Relaxed surfaces of Co3Ni (P63/mmc)

Miller indices refer to the conventional cell with roughly a = 4.9 Å, c = 4.0 Å. A slab's termination, or an adsorbate's site, needn't be the most stable one. Unless it was free, the lattice is the bulk crystal's, which may come from another functional.

A (0001) slab with CO added as an adsorbate (CCo12Ni4O, net moment 23.7 μB), relaxed in RPBE with the first 8 atoms held:
18
Lattice="5.0354 0 0 -2.5177 4.3608 0 0 0 20.1262" pbc="T T F"
Co 0 1.446 5.818
Ni 2.518 1.454 5.762
Co -1.266 3.638 5.818
Co 1.266 3.638 5.818
Co 1.246 0.719 7.773
Co 3.79 0.719 7.773
Ni 0 2.907 7.812
Co 2.518 2.922 7.773
Ni 2.51 1.449 9.832
Co 1.266 3.638 9.849
Co -0.003 1.436 9.853
Co -1.276 3.64 9.853
Co 3.797 0.725 11.802
Ni 0.004 2.91 11.848
Co 2.526 2.926 11.802
Co 1.277 0.737 11.921
C 1.276 0.736 13.682
O 1.274 0.736 14.846

A (0001) slab with CO added as an adsorbate (CCo12Ni4O, net moment 23.3 μB), relaxed in RPBE with the first 8 atoms held:
18
Lattice="5.0354 0 0 -2.5177 4.3608 0 0 0 20.1262" pbc="T T F"
Co 0 1.446 5.818
Ni 2.518 1.454 5.762
Co -1.266 3.638 5.818
Co 1.266 3.638 5.818
Co 1.246 0.719 7.773
Co 3.79 0.719 7.773
Ni 0 2.907 7.812
Co 2.518 2.922 7.773
Co 0.003 1.44 9.844
Ni 2.518 1.453 9.826
Co -1.264 3.637 9.845
Co 1.272 3.638 9.844
Co 3.81 0.708 11.795
Co 1.269 0.72 11.855
Ni 0.02 2.896 11.919
Co 2.529 2.902 11.855
C -1.26 3.633 13.232
O -1.255 3.631 14.422

A (0001) slab with CO added as an adsorbate (CCo12Ni4O, net moment 23.3 μB), relaxed in RPBE with the first 8 atoms held:
18
Lattice="5.0354 0 0 -2.5177 4.3608 0 0 0 20.1262" pbc="T T F"
Co 0 1.446 5.818
Ni 2.518 1.454 5.762
Co -1.266 3.638 5.818
Co 1.266 3.638 5.818
Co 1.246 0.719 7.773
Co 3.79 0.719 7.773
Ni 0 2.907 7.812
Co 2.518 2.922 7.773
Ni 2.518 1.454 9.818
Co 0 1.436 9.852
Co -1.274 3.643 9.852
Co 1.274 3.643 9.852
Ni 0 2.907 11.819
Co 1.245 0.719 11.861
Co 3.791 0.719 11.861
Co 2.518 2.924 11.861
C 0 0 13.245
O 0 0 14.435
